Relaxed structures: amorphous Fe73B22P5

A learned potential made each cell by melting and quenching, and DFT then relaxed it at 0 K.

A cell of the glass, with its volume free (B21Fe71P5), relaxed in r2SCAN:
97
Lattice="10.0293 0 0 0 10.0293 0 0 0 10.0293" pbc="T T T"
Fe 8.235 4.397 0.011
Fe 9.996 0.793 0.056
B 3.035 5.861 0.113
Fe 6.021 3.716 0.19
Fe 1.294 6.985 0.157
Fe 2.181 1.796 0.251
B 4.39 2.083 0.385
B 6.58 5.769 0.53
Fe 1.743 4.354 0.778
Fe 3.818 7.698 0.87
Fe 7.989 9.435 0.888
Fe 6.204 1.294 1.095
Fe 9.758 2.993 1.174
Fe 1.846 9.41 1.424
B 3.419 3.107 1.499
Fe 4.481 5.181 1.525
B 8.422 1.402 1.581
B 7.48 2.912 1.648
Fe 5.454 9.225 1.728
Fe 9.555 5.469 1.781
Fe 9.844 7.817 1.944
Fe 7.131 7.18 2.018
Fe 3.786 1.045 2.171
Fe 2.214 6.708 2.324
Fe 1.55 2.192 2.516
Fe 5.34 2.92 2.623
Fe 6.961 4.826 2.611
Fe 9.861 0.397 2.732
B 0.698 4.077 2.695
Fe 2.756 4.438 3.085
Fe 4.783 6.854 3.237
B 2.039 0.375 3.281
Fe 7.337 0.832 3.321
Fe 3.448 8.895 3.311
Fe 8.851 2.878 3.359
B 8.555 6.389 3.478
Fe 8.405 8.498 3.612
P 6.225 8.827 3.717
Fe 0.539 5.855 3.88
Fe 1.153 8.527 3.946
Fe 3.331 2.36 4.301
Fe 4.796 4.638 4.325
Fe 5.292 0.812 4.645
Fe 0.923 3.418 4.614
Fe 6.847 6.77 4.677
Fe 6.736 2.913 4.769
Fe 2.783 6.604 4.796
Fe 1.23 1.008 5.072
B 2.816 4.408 5.131
Fe 8.502 4.852 5.118
P 9.489 9.632 5.08
Fe 4.725 8.501 5.278
B 4.868 6.427 5.415
Fe 9.358 7.282 5.657
Fe 8.684 1.594 5.779
Fe 7.233 9.296 5.894
P 3.256 0.902 6.081
Fe 1.09 5.316 6.118
Fe 6.233 4.923 6.202
B 6.578 1.457 6.384
Fe 2.106 8.847 6.411
Fe 4.85 2.782 6.453
B 3.767 7.324 6.535
P 9.822 3.366 6.574
B 7.67 6.369 6.553
Fe 2.382 3.17 6.714
Fe 3.868 5.202 6.881
B 2.257 6.734 6.935
Fe 5.103 0.014 7.128
Fe 5.763 7.274 7.16
Fe 9.739 9.578 7.316
Fe 7.534 3.183 7.484
Fe 1.154 1.341 7.606
Fe 9.174 5.333 7.644
Fe 7.577 0.484 7.912
Fe 0.579 7.258 7.917
Fe 8.13 7.86 7.886
B 9.212 1.609 8.045
B 5.524 4.053 8.051
B 6.41 8.896 8.154
Fe 3.394 1.461 8.284
Fe 1.905 5.203 8.445
Fe 6.974 5.589 8.444
Fe 5.685 1.891 8.646
Fe 3.369 7.521 8.558
B 2.003 3.047 8.714
Fe 0.077 3.293 8.827
Fe 1.91 9.378 8.988
Fe 3.777 3.724 9.248
Fe 4.835 5.812 9.209
B 0.092 5.29 9.625
P 9.797 8.665 9.565
B 6.297 9.925 9.59
Fe 7.949 2.006 9.672
Fe 6.167 7.736 9.821
Fe 4.172 9.975 9.9
Fe 8.613 6.796 9.965

A cell of the glass, with its volume free (B23Fe75P5), relaxed in r2SCAN:
103
Lattice="10.2312 0 0 0 10.2312 0 0 0 10.2312" pbc="T T T"
Fe 6.869 4.682 0.028
B 9.954 6.376 0.029
Fe 6.697 7.483 0.028
Fe 2.805 1.12 0.145
Fe 5.783 1.33 0.208
Fe 8.761 0.498 0.27
B 3.017 9.437 0.279
B 7.02 9.56 0.425
Fe 4.908 5.942 0.594
B 8.391 6.507 0.65
P 7.844 2.587 0.699
Fe 3.017 7.563 0.845
Fe 9.248 4.505 0.867
Fe 1.396 5.666 0.864
Fe 4.279 3.136 1.005
B 0.939 3.682 1.171
Fe 0.424 7.951 1.301
B 0.787 0.885 1.39
B 2.503 4.19 1.745
Fe 4.24 0.106 1.813
Fe 8.26 8.332 1.805
B 3.041 5.815 1.972
Fe 9.682 2.375 2.147
Fe 5.892 8.589 2.129
Fe 7.081 0.761 2.162
Fe 2.305 2.189 2.249
Fe 7.147 6.003 2.197
P 5.536 4.458 2.295
Fe 1.926 9.57 2.292
Fe 9.637 10.03 2.473
Fe 9.668 6.203 2.575
Fe 4.61 6.727 2.893
Fe 7.422 3.348 2.972
Fe 4.859 2.124 3.052
Fe 0.868 4.204 3.259
Fe 1.871 6.963 3.295
Fe 3.611 4.529 3.523
B 8.66 1.168 3.643
B 3.767 8.629 3.634
Fe 0.689 1.131 3.869
Fe 7.635 9.486 3.977
Fe 5.345 10.098 3.989
Fe 3.045 0.508 4.062
Fe 7.928 7.192 4.078
Fe 0.023 8.416 4.171
P 8.186 4.974 4.442
B 5.439 3.401 4.496
Fe 5.911 5.434 4.478
B 2.183 8.759 4.473
Fe 6.959 1.643 4.723
Fe 9.176 2.905 4.657
Fe 2.476 2.835 4.752
Fe 10.081 6.047 5.11
Fe 3.68 6.823 5.103
Fe 5.847 7.915 5.103
B 0.659 3.784 5.311
Fe 2.009 5.244 5.333
Fe 9.116 0.141 5.546
Fe 4.769 1.764 5.566
B 7.87 8.412 5.821
Fe 3.746 9.335 5.872
Fe 4.153 4.256 6.014
Fe 1.176 9.849 6.116
Fe 0.494 1.953 6.225
Fe 6.711 3.705 6.185
Fe 1.621 7.586 6.271
Fe 6.401 9.932 6.262
P 2.787 1.212 6.353
Fe 7.704 6.238 6.365
Fe 9.394 4.345 6.792
Fe 5.361 6.136 6.833
B 6.307 1.599 6.891
Fe 8.308 1.957 6.938
B 3.773 7.629 7.001
Fe 9.511 7.872 7.041
Fe 1.839 3.659 7.225
B 0.686 5.867 7.151
Fe 2.816 5.864 7.597
B 4.971 8.876 7.584
Fe 4.567 0.707 7.838
Fe 6.978 8.101 7.812
B 10.209 2.66 8.038
B 6.954 4.736 7.983
B 0.747 9.033 8.009
Fe 9.645 0.44 8.145
Fe 1.712 1.289 8.299
Fe 2.855 9.08 8.412
Fe 6.205 2.747 8.493
Fe 7.127 0.219 8.569
Fe 4.606 4.652 8.731
B 6.273 6.137 8.772
Fe 8.512 6.065 8.766
Fe 8.48 3.362 8.887
Fe 0.402 4.747 8.943
Fe 1.135 7.164 8.94
Fe 4.487 7.222 8.879
P 4.036 2.463 9.027
Fe 8.98 8.43 9.575
B 2.938 5.909 9.672
Fe 2.42 3.79 9.802
Fe 5.02 9.337 9.79
Fe 0.96 9.738 10.025
Fe 0.316 2.212 10.069

A cell of the glass, with its volume free (B21Fe71P5), relaxed in r2SCAN:
97
Lattice="10.0166 0 0 0 10.0166 0 0 0 10.0166" pbc="T T T"
Fe 1.748 0.496 0.112
B 0.255 3.779 0.058
Fe 4.094 1.002 0.312
Fe 5.568 6.4 0.44
Fe 6.804 0.46 0.548
Fe 6.797 4.384 0.678
Fe 3.127 8.602 0.873
Fe 0.871 6.58 1.104
B 9.362 8.254 1.127
Fe 8.473 6.241 1.173
Fe 5.722 2.312 1.546
Fe 3.395 6.282 1.504
Fe 0.458 1.955 1.613
Fe 1.737 4.334 1.574
Fe 7.037 8.293 1.66
Fe 9.068 3.986 1.824
P 7.955 1.98 1.875
B 2.818 0.302 2.082
Fe 1.007 9.094 2.052
Fe 4.971 9.849 2.108
Fe 3.084 2.359 2.248
Fe 4.924 4.472 2.24
B 4.96 7.73 2.166
Fe 8.858 9.931 2.332
B 0.099 5.509 2.556
Fe 6.682 6.202 3.072
Fe 9.332 7.518 3.152
Fe 3.088 8.468 3.171
Fe 7.106 3.585 3.473
P 3.043 4.648 3.459
Fe 1.657 6.505 3.46
Fe 6.89 0.655 3.572
P 5.056 2.434 3.628
B 7.671 8.72 3.747
Fe 1.446 0.785 3.793
Fe 9.189 1.923 3.797
Fe 0.977 3.676 3.838
Fe 4.291 6.505 3.84
B 1.145 8.517 4.131
Fe 3.964 0.461 4.163
Fe 9.112 5.184 4.191
Fe 5.6 8.506 4.186
Fe 9.298 9.527 4.835
Fe 3.182 2.858 4.93
Fe 5.121 4.555 4.907
B 7.262 5.067 5.037
Fe 7.839 7.193 5.117
B 8.053 1.215 5.402
Fe 0.452 7.068 5.508
Fe 3.225 8.18 5.506
Fe 5.756 1.565 5.566
Fe 2.573 5.442 5.617
Fe 8.695 3.324 5.66
Fe 0.885 2.173 5.757
B 0.522 4.432 5.849
B 4.423 6.42 5.895
Fe 7.082 9.413 6.044
B 4.882 9.644 5.968
B 6.719 3.73 6.057
Fe 1.346 9.552 6.065
Fe 3.282 1.026 6.368
Fe 8.854 5.634 6.683
Fe 6.211 5.72 6.741
Fe 7.364 2.05 7.137
B 7.238 7.504 7.055
Fe 9.209 0.598 7.244
Fe 4.998 3.364 7.167
B 1.013 5.43 7.161
Fe 2.463 3.668 7.254
Fe 5.124 7.973 7.311
Fe 9.285 8.112 7.419
Fe 1.885 7.311 7.453
Fe 4.054 5.56 7.77
Fe 5.465 0.497 7.931
Fe 1.429 1.34 7.9
Fe 0.021 3.553 7.942
Fe 7.561 4.14 8.08
B 0.883 9.413 8.051
Fe 3.134 9.402 8.247
P 3.643 1.96 8.393
Fe 7.298 8.88 8.626
B 7.537 0.892 8.742
B 5.775 4.819 8.783
Fe 9.813 5.989 8.885
Fe 7.377 6.436 8.878
Fe 5.978 2.502 9.22
Fe 1.995 5.248 9.173
P 3.428 7.248 9.151
B 0.31 1.953 9.454
Fe 1.049 8.149 9.535
B 8.876 7.801 9.577
Fe 9.371 9.977 9.718
Fe 8.445 2.453 9.755
Fe 2.082 2.878 9.758
B 8.699 4.549 9.796
Fe 5.236 8.713 9.822
Fe 4.172 4.031 9.938

A cell of the glass, with its volume free (B23Fe75P5), relaxed in r2SCAN:
103
Lattice="10.2055 0 0 0 10.2055 0 0 0 10.2055" pbc="T T T"
Fe 8.979 9.475 0.001
Fe 6.832 2.341 0.202
Fe 0.618 3.213 0.224
Fe 6.612 8.272 0.301
Fe 5.651 4.39 0.627
Fe 1.415 5.503 0.599
B 5.054 6.658 0.748
B 2.994 0.601 0.819
Fe 8.922 1.636 0.761
Fe 4.746 1.602 0.865
Fe 0.553 8.172 0.995
Fe 2.997 7.365 1.119
Fe 0.947 0.916 1.262
Fe 2.774 2.945 1.38
Fe 7.177 6.278 1.495
B 8.327 8.192 1.468
Fe 4.516 9.274 1.5
B 2.351 9.382 1.611
Fe 6.992 0.012 1.689
Fe 9.521 5.273 1.787
B 9.922 2.987 2.11
Fe 7.609 3.738 2.22
Fe 3.743 5.121 2.15
B 6.738 1.883 2.387
Fe 9.395 9.755 2.543
Fe 5.11 3.109 2.702
B 5.98 4.967 2.667
P 1.256 6.53 2.656
B 5.292 0.892 2.767
Fe 5.135 6.975 2.849
Fe 3.225 0.908 2.877
Fe 1.316 4.239 2.891
Fe 9.308 7.356 3.095
Fe 8.676 1.705 3.24
Fe 7.124 8.351 3.299
P 1.334 9.886 3.332
B 3.086 3.176 3.431
Fe 2.879 8.127 3.409
Fe 1.083 2.008 3.655
Fe 7.6 5.675 3.915
Fe 4.956 9.355 3.893
Fe 9.317 3.862 3.951
Fe 6.678 0.803 4.35
Fe 2.696 5.749 4.291
B 10.004 0.571 4.407
Fe 5.014 5.059 4.518
Fe 4.477 1.98 4.676
B 6.269 7.02 4.707
Fe 0.194 5.955 4.78
Fe 6.985 3.495 4.922
Fe 8.484 9.649 4.863
Fe 0.375 8.579 5.094
Fe 2.754 9.873 5.245
Fe 2.697 3.408 5.426
Fe 4.389 7.298 5.489
P 0.47 3.356 5.642
Fe 8.372 7.287 5.566
P 4.889 0.045 5.936
Fe 8.77 1.89 5.875
Fe 6.448 8.643 5.974
Fe 0.868 0.955 6.132
B 3.466 5.226 6.117
Fe 2.151 7.24 6.176
Fe 8.826 4.759 6.318
B 7.453 0.234 6.448
Fe 6.229 1.823 6.517
Fe 5.099 3.842 6.563
Fe 6.54 5.933 6.55
Fe 3.511 1.6 6.934
Fe 1.452 5.109 6.871
Fe 9.096 9.439 7.223
Fe 9.971 7.006 7.335
Fe 1.224 9.076 7.34
Fe 3.615 8.965 7.452
B 5.502 7.67 7.585
Fe 4.039 6.25 7.727
Fe 1.087 2.799 7.82
B 2.024 0.627 7.917
Fe 3.286 3.824 7.944
Fe 7.212 3.753 7.956
B 8.143 5.831 8.14
Fe 5.94 9.871 8.069
Fe 7.927 1.171 8.236
Fe 7.581 7.911 8.154
Fe 5.2 2.076 8.657
B 5.145 4.354 8.686
Fe 9.989 4.946 8.7
Fe 0.191 0.705 8.923
P 9.18 2.796 8.914
Fe 1.762 7.019 8.875
B 1.791 4.644 8.979
B 0.133 8.525 8.988
Fe 6.251 6.131 9.188
Fe 2.667 1.824 9.425
B 4.069 0.168 9.485
Fe 4.412 8.051 9.456
Fe 2.132 9.444 9.662
B 7.261 0.162 9.797
B 4.087 3.345 9.862
Fe 3.633 5.423 9.855
Fe 8.989 6.936 9.887
Fe 8.13 4.524 10.113
B 5.629 10.163 10.095
